Relaxed surfaces of CsBi3Ti3Pb2 (P-3m1)

Miller indices refer to the conventional cell with roughly a = 5.8 Å, c = 9.3 Å. A slab's termination, or an adsorbate's site, needn't be the most stable one. Unless it was free, the lattice is the bulk crystal's, which may come from another functional.

A (0001) slab (12 Bi, 4 Cs, 8 Pb and 12 Ti atoms, net moment 9.5 μB), relaxed in r2SCAN+rVV10:
36
Lattice="5.7482 0 0 0 9.9561 0 0 0 35.7077" pbc="T T F"
Cs 0 0.007 8.627
Pb 0 3.389 10.401
Pb 2.874 8.224 10.451
Bi 2.874 1.713 10.574
Bi 0 6.602 10.561
Bi 0 0.001 13.02
Ti 2.874 0 13.001
Ti 1.433 2.495 13.008
Ti 4.315 2.495 13.008
Ti 0 4.982 13.025
Bi 2.874 4.982 13.026
Ti 1.435 7.467 13.02
Ti 4.313 7.467 13.02
Bi 0 3.316 15.473
Bi 2.874 8.303 15.471
Pb 2.874 1.661 15.588
Pb 0 6.639 15.606
Cs 0 0.002 17.853
Cs 2.874 4.976 17.854
Pb 0 3.317 20.12
Pb 2.874 8.295 20.101
Bi 2.874 1.662 20.235
Bi 0 6.632 20.237
Ti 1.441 2.483 22.7
Ti 4.307 2.483 22.7
Ti 0 4.978 22.707
Bi 2.874 4.977 22.688
Ti 1.439 7.467 22.688
Ti 4.309 7.467 22.688
Bi 0 9.952 22.682
Ti 2.874 9.952 22.683
Bi 0 3.265 25.134
Bi 2.874 8.332 25.146
Pb 2.874 1.589 25.307
Pb 0 6.711 25.257
Cs 2.874 4.971 27.081

A (01-11) slab (18 Bi, 6 Cs, 12 Pb and 18 Ti atoms, net moment 18.3 μB), relaxed in r2SCAN+rVV10:
54
Lattice="5.7482 0 0 0 21.7413 0 0 0 29.6563" pbc="T T F"
Bi 0 4.018 8.211
Ti 2.874 4.267 8.334
Bi 2.874 7.093 8.481
Bi 0 17.872 8.533
Pb 2.874 18.898 9.814
Pb 0 7.986 9.895
Cs 2.874 10.776 10.319
Cs 0 21.688 10.28
Ti 1.434 5.324 10.384
Ti 4.314 5.324 10.384
Ti 1.403 16.332 10.46
Ti 4.345 16.332 10.46
Pb 0 13.75 10.616
Pb 2.874 2.681 10.8
Bi 2.874 14.406 12.101
Bi 0 3.564 12.311
Ti 0 6.526 12.638
Bi 2.874 6.493 12.603
Ti 2.874 17.419 12.647
Bi 0 17.418 12.71
Bi 0 9.474 12.881
Bi 2.874 20.34 12.913
Pb 0 21.259 14.339
Pb 2.874 10.385 14.371
Cs 2.874 2.28 14.828
Ti 1.448 7.7 14.787
Ti 4.3 7.7 14.787
Cs 0 13.15 14.828
Ti 1.448 18.601 14.869
Ti 4.3 18.601 14.869
Pb 0 5.041 15.317
Pb 2.874 15.916 15.285
Bi 2.874 5.96 16.744
Bi 0 16.827 16.775
Bi 0 8.883 16.946
Ti 2.874 8.882 17.009
Ti 0 19.775 17.018
Bi 2.874 19.808 17.054
Bi 0 0.995 17.345
Bi 2.874 11.894 17.555
Pb 2.874 1.879 18.856
Pb 0 12.55 19.04
Ti 1.403 9.968 19.196
Ti 4.345 9.968 19.196
Cs 2.874 15.524 19.337
Ti 1.434 20.976 19.272
Ti 4.314 20.976 19.272
Cs 0 4.612 19.377
Pb 2.874 7.403 19.842
Pb 0 18.315 19.761
Bi 0 8.428 21.124
Bi 2.874 19.207 21.175
Ti 2.874 0.292 21.322
Bi 0 0.541 21.445

A (10-11) slab (18 Bi, 6 Cs, 12 Pb and 18 Ti atoms, net moment 18.9 μB), relaxed in r2SCAN+rVV10:
54
Lattice="5.7482 0 0 0 21.7413 0 0 0 29.6563" pbc="T T F"
Bi 0 4.446 8.146
Pb 2.874 1.448 8.385
Ti 2.874 4.405 8.391
Pb 0 12.418 8.531
Bi 2.874 11.664 9.893
Bi 0 0.725 9.973
Cs 0 8.578 10.265
Cs 2.874 19.507 10.299
Ti 1.433 3.287 10.399
Ti 4.315 3.287 10.399
Ti 1.41 14.125 10.523
Ti 4.339 14.125 10.523
Bi 0 16.586 10.58
Bi 2.874 5.843 10.838
Pb 2.874 16.074 12.296
Pb 0 5.121 12.391
Ti 0 2.065 12.649
Bi 2.874 2.07 12.59
Bi 0 12.908 12.699
Ti 2.874 12.956 12.668
Pb 2.874 9.913 12.83
Pb 0 20.751 12.837
Bi 0 9.177 14.382
Bi 2.874 20.047 14.39
Ti 1.448 0.891 14.791
Ti 4.3 0.891 14.791
Cs 2.874 6.311 14.828
Cs 0 17.182 14.828
Ti 1.448 11.732 14.865
Ti 4.3 11.732 14.865
Bi 0 3.446 15.274
Bi 2.874 14.317 15.267
Pb 2.874 2.71 16.826
Pb 0 13.613 16.82
Ti 0 10.557 17.008
Ti 2.874 21.409 16.988
Bi 0 21.457 16.958
Bi 2.874 10.553 17.067
Pb 0 7.502 17.265
Pb 2.874 18.291 17.36
Bi 2.874 6.779 18.818
Bi 0 17.778 19.076
Ti 1.41 20.239 19.134
Ti 4.339 20.239 19.134
Ti 1.433 9.336 19.257
Ti 4.315 9.336 19.257
Cs 0 4.045 19.391
Cs 2.874 14.857 19.358
Bi 0 11.898 19.683
Bi 2.874 0.959 19.763
Pb 0 0.205 21.126
Ti 2.874 8.218 21.266
Pb 2.874 11.174 21.271
Bi 0 8.176 21.51

A (11-22) slab (15 Bi, 5 Cs, 10 Pb and 15 Ti atoms, net moment 4.7 μB), relaxed in r2SCAN+rVV10 with the first 15 atoms held:
45
Lattice="9.9561 0 0 0 11.2442 0 0 0 28.9017" pbc="T T F"
Pb 3.319 10.238 13.13
Ti 2.489 1.949 13.216
Ti 7.467 1.949 13.216
Bi 8.297 4.796 13.237
Bi 6.637 10.346 13.195
Pb 1.659 4.904 13.301
Bi 0 1.214 14.451
Ti 4.978 1.214 14.451
Cs 4.978 6.836 14.451
Pb 8.297 8.769 15.6
Ti 2.489 0.48 15.686
Ti 7.467 0.48 15.686
Bi 3.319 3.326 15.707
Bi 1.659 8.877 15.665
Pb 6.637 3.434 15.771
Pb 3.167 2.041 8.234
Bi 6.383 2.001 8.181
Ti 7.313 4.618 8.56
Bi 9.945 4.215 9.517
Ti 4.877 4.09 9.597
Cs 4.924 9.743 9.556
Pb 8.245 0.471 10.612
Bi 1.672 0.611 10.7
Ti 7.431 3.383 10.737
Ti 2.477 3.501 10.715
Bi 3.353 6.234 10.668
Pb 6.54 6.356 10.762
Cs 0.002 8.229 11.858
Ti -0.001 2.69 11.954
Bi 4.964 2.666 12.026
Ti 0.014 10.981 16.945
Bi 4.964 10.979 16.856
Cs 9.878 5.425 17.033
Ti 7.435 10.203 18.121
Bi 8.24 1.82 18.193
Bi 6.409 7.32 18.209
Pb 3.168 7.411 18.213
Ti 2.484 10.244 18.222
Pb 1.662 1.955 18.291
Ti 4.872 9.573 19.292
Cs 4.912 3.916 19.353
Bi 9.944 9.498 19.403
Ti 7.31 8.986 20.297
Bi 3.367 0.357 20.598
Pb 6.531 0.519 20.717

A (01-11) slab (9 Bi, 3 Cs, 6 Pb and 9 Ti atoms, net moment 6.7 μB), relaxed in r2SCAN+rVV10 with the first 12 atoms held:
27
Lattice="5.7482 0 0 -2.8741 10.8707 0 0 0 29.3066" pbc="T T F"
Bi 0 3.631 12.266
Ti 0 6.575 12.615
Bi 2.874 6.575 12.615
Bi 0 9.52 12.965
Pb 2.874 10.391 14.383
Cs 2.874 2.28 14.828
Ti -1.437 7.715 14.828
Ti 1.437 7.715 14.828
Pb 0 5.039 15.274
Bi 2.874 5.91 16.691
Bi 0 8.855 17.041
Ti 2.874 8.855 17.041
Bi 0 4.154 8.197
Ti 2.874 4.419 8.311
Bi 2.874 7.241 8.503
Pb 0 8.119 9.94
Cs 0 0.052 10.298
Ti 1.439 5.437 10.373
Ti 4.309 5.437 10.373
Pb 2.874 2.786 10.753
Bi 0 0.956 17.558
Pb 2.874 1.671 18.979
Ti -1.351 9.947 19.237
Ti 1.351 9.947 19.237
Cs 0 4.592 19.274
Pb 2.874 7.343 19.792
Bi 0 8.315 21.114

A (03-32) slab (21 Bi, 7 Cs, 14 Pb and 21 Ti atoms, net moment 20 μB), relaxed in r2SCAN+rVV10 with the first 24 atoms held:
63
Lattice="5.7482 0 0 0 30.6535 0 0 0 28.9622" pbc="T T F"
Bi 0 9.05 12.898
Bi 2.874 14.08 12.925
Ti 1.437 26.892 12.912
Ti 4.311 26.892 12.912
Pb 0 29.605 12.857
Pb 2.874 24.179 12.966
Cs 2.874 1.617 13.696
Bi 0 16.944 13.696
Ti 2.874 16.944 13.696
Pb 2.874 9.708 14.427
Pb 0 4.283 14.535
Ti 1.437 6.995 14.481
Ti 4.311 6.995 14.481
Bi 2.874 19.807 14.468
Bi 0 24.837 14.495
Cs 0 12.374 15.266
Ti 0 27.7 15.266
Bi 2.874 27.7 15.266
Pb 0 20.465 15.996
Bi 0 30.564 16.037
Bi 2.874 4.94 16.064
Pb 2.874 15.039 16.105
Ti 1.437 17.752 16.05
Ti 4.311 17.752 16.05
Bi 2.874 7.236 8.113
Cs 0 30.539 9.145
Pb 2.874 2.844 9.541
Pb 0 8.058 9.55
Bi 0 17.908 9.655
Ti 1.471 5.423 9.795
Ti 4.277 5.423 9.795
Cs 2.874 10.703 10.529
Bi 0 25.981 10.522
Ti 2.874 26.136 10.758
Bi 0 3.277 11.135
Pb 2.874 18.788 11.093
Pb 0 13.566 11.28
Bi 2.874 28.924 11.313
Ti 1.415 16.14 11.382
Ti 4.333 16.14 11.382
Cs 0 21.468 12.037
Ti 0 6.179 12.124
Bi 2.874 6.169 12.157
Bi 0 7.83 16.799
Ti 2.874 7.812 16.823
Cs 2.874 23.034 16.946
Pb 2.874 0.509 17.634
Ti 1.452 28.484 17.635
Ti 4.297 28.484 17.635
Bi 0 15.716 17.688
Pb 0 25.752 17.678
Bi 2.874 10.735 17.793
Ti 0 18.506 18.221
Bi 2.874 18.67 18.413
Cs 0 3.248 18.504
Ti 1.409 8.595 19.149
Ti 4.34 8.595 19.149
Bi 2.874 26.418 19.198
Pb 0 11.235 19.282
Pb 2.874 5.951 19.402
Ti 2.874 29.183 19.822
Bi 0 29.396 19.99
Bi 0 6.791 20.835

A (10-11) slab (9 Bi, 3 Cs, 6 Pb and 9 Ti atoms, net moment 9.2 μB), relaxed in r2SCAN+rVV10 with the first 12 atoms held:
27
Lattice="5.7482 0 0 2.8741 10.8707 0 0 0 29.3641" pbc="T T F"
Pb 5.748 5.072 12.323
Bi 2.874 2.016 12.615
Ti 5.748 2.016 12.615
Pb 2.874 9.83 12.908
Bi 5.748 9.182 14.44
Ti 1.437 0.876 14.828
Ti 4.311 0.876 14.828
Cs 2.874 6.311 14.828
Bi 5.748 3.441 15.216
Pb 2.874 2.793 16.749
Bi 2.874 10.607 17.041
Ti 5.748 10.607 17.041
Bi 5.748 4.291 8.114
Pb 2.874 1.311 8.401
Ti 2.874 4.263 8.355
Bi 5.748 0.605 10
Cs 5.748 8.527 10.291
Ti 1.436 3.181 10.386
Ti 4.312 3.181 10.386
Bi 2.874 5.751 10.772
Pb 5.748 7.486 17.414
Bi 2.874 6.967 19.119
Ti 4.289 9.426 19.215
Ti 7.208 9.426 19.215
Cs 5.748 4.023 19.295
Bi 2.874 1.026 19.796
Pb 5.748 0.29 21.181

A (02-23) slab (18 Bi, 6 Cs, 12 Pb and 18 Ti atoms, net moment 16.1 μB), relaxed in r2SCAN+rVV10 with the first 21 atoms held:
54
Lattice="5.7482 0 0 -2.8741 24.4252 0 0 0 30.5462" pbc="T T F"
Pb 2.874 16.528 13.242
Cs 0 13.734 13.304
Pb 2.874 10.94 13.365
Bi 0 23.561 14.099
Ti 1.437 8.389 14.288
Ti 4.311 8.389 14.288
Ti 0 20.602 14.288
Bi 2.874 20.602 14.288
Bi 0 17.642 14.478
Pb 0 5.838 15.211
Pb 0 0.25 15.335
Cs 2.874 3.044 15.273
Bi 2.874 12.87 16.068
Bi 0 9.911 16.258
Ti 2.874 9.911 16.258
Ti -1.437 22.124 16.258
Ti 1.437 22.124 16.258
Bi 2.874 6.952 16.447
Cs 2.874 16.778 17.243
Pb 0 19.572 17.181
Pb 0 13.984 17.305
Bi 2.874 6.218 8.173
Pb 0 7.521 9.212
Cs 2.874 10.016 9.51
Bi 2.874 20.224 10.205
Ti 1.476 5.236 10.445
Ti 4.272 5.236 10.445
Pb 2.874 2.736 11.092
Pb 0 21.456 11.299
Cs 2.874 24.228 11.329
Bi 0 9.73 12.086
Ti 0 6.795 12.326
Bi 0 3.702 12.439
Bi 2.874 6.785 12.401
Ti -1.526 19.025 12.388
Ti 1.526 19.025 12.388
Bi 0 2.201 18.001
Ti 1.437 11.456 18.249
Ti 4.311 11.456 18.249
Ti 2.874 23.65 18.192
Bi 0 23.665 18.217
Bi 2.874 20.715 18.461
Pb 2.874 8.912 19.199
Pb 2.874 3.315 19.35
Cs 0 6.107 19.32
Ti 0 12.895 20.045
Bi 2.874 13.16 20.123
Ti 1.437 0.787 20.192
Ti 4.311 0.787 20.192
Bi 0 10.077 20.435
Pb 2.874 22.61 21.117
Ti 2.874 2.151 22.06
Bi 0 2.407 22.132
Bi 0 23.747 22.319

A (01-12) slab (12 Bi, 4 Cs, 8 Pb and 12 Ti atoms, net moment 11.4 μB), relaxed in r2SCAN+rVV10 with the first 15 atoms held:
36
Lattice="5.7482 0 0 0 13.875 0 0 0 31.4643" pbc="T T F"
Pb 2.874 11.118 12.723
Bi 0 4.035 12.873
Ti 1.437 8.724 13.999
Ti 4.311 8.724 13.999
Bi 2.874 13.412 15.124
Pb 0 6.329 15.274
Cs 2.874 3.572 15.732
Bi 0 10.51 15.732
Ti 2.874 10.51 15.732
Pb 0 0.815 16.19
Bi 2.874 7.607 16.34
Ti 1.437 12.296 17.466
Ti 4.311 12.296 17.466
Bi 0 3.109 18.592
Pb 2.874 9.901 18.741
Bi 2.874 5.822 8.209
Cs 2.874 9.744 9.039
Pb 0 7.235 9.056
Ti 1.471 5.139 10.59
Ti 4.277 5.139 10.59
Pb 2.874 2.817 11.701
Bi 0 9.83 11.656
Bi 2.874 6.935 12.301
Ti 0 6.967 12.251
Cs 0 0.037 12.373
Ti 0 0.19 19.168
Bi 2.874 0.211 19.197
Cs 0 7.133 19.334
Pb 2.874 4.395 19.759
Bi 0 11.197 19.83
Ti 1.434 2.018 20.952
Ti 4.314 2.018 20.952
Pb 0 13.44 22.215
Ti 2.874 3.634 22.605
Bi 0 3.892 22.654
Bi 2.874 0.859 23.248

A (03-34) slab (24 Bi, 8 Cs, 16 Pb and 24 Ti atoms, net moment 22.6 μB), relaxed in r2SCAN+rVV10 with the first 29 atoms held:
72
Lattice="5.7482 0 0 0 35.1712 0 0 0 30.1052" pbc="T T F"
Ti 1.437 18.995 13.001
Ti 4.311 18.995 13.001
Pb 2.874 10.81 13.59
Cs 0 13.603 13.685
Bi 2.874 28.223 13.708
Bi 0 31.188 13.685
Ti 2.874 31.188 13.685
Bi 2.874 34.153 13.661
Pb 2.874 16.396 13.779
Ti 1.437 8.21 14.369
Ti 4.311 8.21 14.369
Pb 0 0.025 14.958
Bi 0 23.369 15.029
Cs 2.874 2.818 15.053
Pb 0 5.611 15.147
Bi 0 17.439 15.076
Ti 0 20.404 15.053
Bi 2.874 20.404 15.053
Ti 1.437 32.597 15.737
Ti 4.311 32.597 15.737
Pb 2.874 24.412 16.326
Bi 2.874 6.654 16.444
Bi 0 9.62 16.42
Ti 2.874 9.62 16.42
Bi 2.874 12.585 16.397
Cs 0 27.205 16.42
Pb 2.874 29.998 16.515
Ti 1.437 21.813 17.104
Ti 4.311 21.813 17.104
Bi 0 3.837 8.239
Bi 2.874 6.93 8.225
Ti 2.874 4.092 8.324
Pb 0 7.997 9.492
Bi 0 31.307 9.513
Bi 2.874 28.214 9.602
Ti 0 28.479 9.689
Ti 1.437 5.348 10.266
Ti 4.311 5.348 10.266
Cs 0 0.012 10.838
Pb 2.874 32.37 10.816
Bi 2.874 20.479 10.862
Pb 2.874 2.78 10.965
Bi 0 17.444 10.996
Ti 2.874 17.659 11.121
Ti 1.439 29.771 11.603
Ti 4.309 29.771 11.603
Cs 2.874 24.383 12.132
Bi 0 9.742 12.249
Pb 0 21.568 12.178
Bi 2.874 6.782 12.325
Pb 0 27.185 12.32
Bi 0 3.815 12.375
Ti 0 6.797 12.353
Pb 0 13.549 17.739
Bi 2.874 34.086 17.713
Bi 0 1.991 17.844
Cs 2.874 16.529 17.788
Ti 0 34.073 17.785
Bi 0 31.13 17.859
Pb 0 19.327 18.061
Ti 1.362 11.043 18.418
Ti 4.387 11.043 18.418
Pb 2.874 2.88 19.236
Cs 0 5.794 19.181
Bi 2.874 20.574 19.223
Pb 2.874 8.544 19.349
Ti 1.476 0.351 19.753
Ti 4.272 0.351 19.753
Cs 2.874 30.7 20.42
Bi 0 9.701 20.507
Pb 0 33.175 20.861
Bi 2.874 34.415 21.967

A (30-34) slab (24 Bi, 8 Cs, 16 Pb and 24 Ti atoms, net moment 25.3 μB), relaxed in r2SCAN+rVV10 with the first 29 atoms held:
72
Lattice="5.7482 0 0 0 35.1712 0 0 0 30.2474" pbc="T T F"
Ti 1.437 24.142 13.072
Ti 4.311 24.142 13.072
Pb 2.874 8.88 13.661
Bi 2.874 32.431 13.732
Bi 0 11.949 13.756
Ti 2.874 11.949 13.756
Bi 2.874 26.638 13.779
Cs 0 29.534 13.756
Pb 2.874 15.018 13.851
Ti 1.437 34.927 14.44
Ti 4.311 34.927 14.44
Pb 0 19.664 15.029
Bi 0 2.251 15.147
Cs 2.874 5.148 15.124
Bi 0 8.044 15.1
Ti 0 22.733 15.124
Bi 2.874 22.733 15.124
Pb 0 25.802 15.218
Ti 1.437 10.54 15.808
Ti 4.311 10.54 15.808
Pb 2.874 30.449 16.397
Bi 2.874 13.035 16.515
Cs 0 15.932 16.492
Bi 2.874 18.828 16.468
Bi 0 33.517 16.492
Ti 2.874 33.517 16.492
Pb 2.874 1.415 16.586
Ti 1.437 21.324 17.175
Ti 4.311 21.324 17.175
Pb 2.874 1.003 8.181
Bi 0 4.02 8.227
Ti 2.874 3.977 8.468
Pb 0 11.792 9.483
Bi 2.874 14.79 9.582
Bi 0 0.14 9.654
Ti 0 14.728 9.817
Ti 1.434 2.654 10.357
Ti 4.315 2.654 10.357
Pb 2.874 22.555 10.847
Cs 0 7.935 10.91
Bi 2.874 10.888 10.978
Bi 0 25.571 10.981
Bi 2.874 5.137 11.065
Ti 2.874 25.483 11.192
Ti 1.439 13.392 11.691
Ti 4.31 13.392 11.691
Pb 0 33.273 12.219
Cs 2.874 18.708 12.258
Bi 0 21.656 12.34
Ti 0 1.17 12.428
Bi 2.874 1.162 12.378
Bi 0 15.891 12.409
Pb 0 4.254 12.535
Pb 0 5.88 17.727
Bi 2.874 9.07 17.809
Ti 0 9.054 17.86
Cs 2.874 26.734 17.856
Pb 0 12.091 17.974
Bi 0 23.719 18.032
Bi 0 29.645 18.025
Ti 1.414 32.057 18.491
Ti 4.334 32.057 18.491
Cs 0 2.225 19.255
Bi 2.874 5.087 19.345
Pb 2.874 22.772 19.345
Bi 2.874 34.422 19.402
Ti 1.476 7.511 19.767
Ti 4.272 7.511 19.767
Cs 2.874 12.342 20.468
Pb 0 33.498 20.677
Bi 0 9.731 20.879
Pb 2.874 8.692 22.111
